Relaxed crystal structures

Dy2Ge2O7 (P41212), relaxed in PBEsol:
{"group": "P4_12_12", "cell": {"a": 6.795, "c": 12.375}, "sites": [["Dy", "8b", 0.8737, 0.3535, 0.1355], ["Ge", "8b", 0.9, 0.1518, 0.6189], ["O", "4a", 0.3025, 0.3025, 0], ["O", "8b", 0.0785, 0.9671, 0.6224], ["O", "8b", 0.0656, 0.3378, 0.5712], ["O", "8b", 0.6819, 0.1437, 0.5444]]}

LaDyO3 (Pnma), relaxed in PBEsol:
{"group": "Pbnm", "cell": {"a": 5.846, "b": 6.051, "c": 8.467}, "sites": [["La", "4c", 0.983, 0.0503, 0.25], ["Dy", "4b", 0.5, 0, 0], ["O", "4c", 0.1317, 0.4393, 0.25], ["O", "8d", 0.6929, 0.3054, 0.0708]]}

DyGaO3 (Ia-3), relaxed in r2SCAN:
{"group": "Ia-3", "cell": {"a": 12.5}, "sites": [["Dy", "24d", 0.1285, 0, 0.25], ["Dy", "8a", 0, 0, 0], ["Ga", "8b", 0.25, 0.25, 0.25], ["Ga", "24d", 0.3722, 0, 0.25], ["O", "48e", 0.9717, 0.0645, 0.1619], ["O", "48e", 0.1958, 0.2774, 0.1008]]}

Dy5Ga3O12 (Ia-3d), relaxed in r2SCAN:
{"group": "Ia-3d", "cell": {"a": 12.73}, "sites": [["Dy", "24c", 0.125, 0, 0.25], ["Dy", "16a", 0, 0, 0], ["Ga", "24d", 0.375, 0, 0.25], ["O", "96h", 0.9712, 0.0628, 0.1605]]}

Dy5Al3O12 (Ia-3d), relaxed in r2SCAN:
{"group": "Ia-3d", "cell": {"a": 12.581}, "sites": [["Dy", "24c", 0.125, 0, 0.25], ["Dy", "16a", 0, 0, 0], ["Al", "24d", 0.375, 0, 0.25], ["O", "96h", 0.9679, 0.0612, 0.1626]]}

Dy5Si3O12N (P63/m), relaxed in PBEsol:
{"group": "P6_3/m", "cell": {"a": 9.459, "c": 6.649}, "sites": [["Dy", "4f", "1/3", "2/3", 0.0018], ["Dy", "6h", 0.2321, 1.0102, 0.25], ["Si", "6h", 0.4095, 0.377, 0.25], ["O", "6h", 0.3437, 0.5051, 0.25], ["O", "6h", 0.6096, 0.4691, 0.25], ["O", "12i", 0.3512, 0.2568, 0.0528], ["N", "2a", 0, 0, 0.25]]}

Dy4InGa3O12 (Ia-3), relaxed in r2SCAN:
{"group": "Ia-3", "cell": {"a": 12.648}, "sites": [["Dy", "24d", 0.1265, 0, 0.25], ["Dy", "8a", 0, 0, 0], ["In", "8b", 0.25, 0.25, 0.25], ["Ga", "24d", 0.3742, 0, 0.25], ["O", "48e", 0.9713, 0.0635, 0.161], ["O", "48e", 0.1896, 0.278, 0.093]]}

DyGaO3 (P63cm), relaxed in r2SCAN:
{"group": "P6_3cm", "cell": {"a": 6.049, "c": 11.612}, "sites": [["Dy", "2a", 0, 0, 0.274], ["Dy", "4b", "1/3", "2/3", 0.2313], ["Ga", "6c", 0.3343, 0, -0.0012], ["O", "6c", 0.3058, 0, 0.1607], ["O", "6c", 0.6398, 0, 0.3379], ["O", "2a", 0, 0, 0.4769], ["O", "4b", "1/3", "2/3", 0.0174]]}

DyGaO3 (Fddd), relaxed in r2SCAN:
{"group": "Fddd", "origin": 2, "cell": {"a": 17.842, "b": 17.518, "c": 12.515}, "sites": [["Dy", "8a", 0.125, 0.125, 0.125], ["Dy", "8b", 0.125, 0.125, 0.625], ["Dy", "32h", 0.0615, 0.9368, 0.2528], ["Dy", "16c", 0, 0, 0], ["Ga", "16d", 0.5, 0.5, 0.5], ["Ga", "16g", 0.125, 0.125, 0.377], ["Ga", "32h", 0.1838, 0.8091, 0.2422], ["O", "32h", 0.013, 0.0445, 0.1643], ["O", "32h", 0.0673, 0.9054, 0.0633], ["O", "32h", 0.1119, 0.0483, 0.9721], ["O", "32h", 0.9576, 0.983, 0.3545], ["O", "32h", 0.0884, 0.9402, 0.4454], ["O", "32h", 0.9524, 0.8955, 0.5279]]}
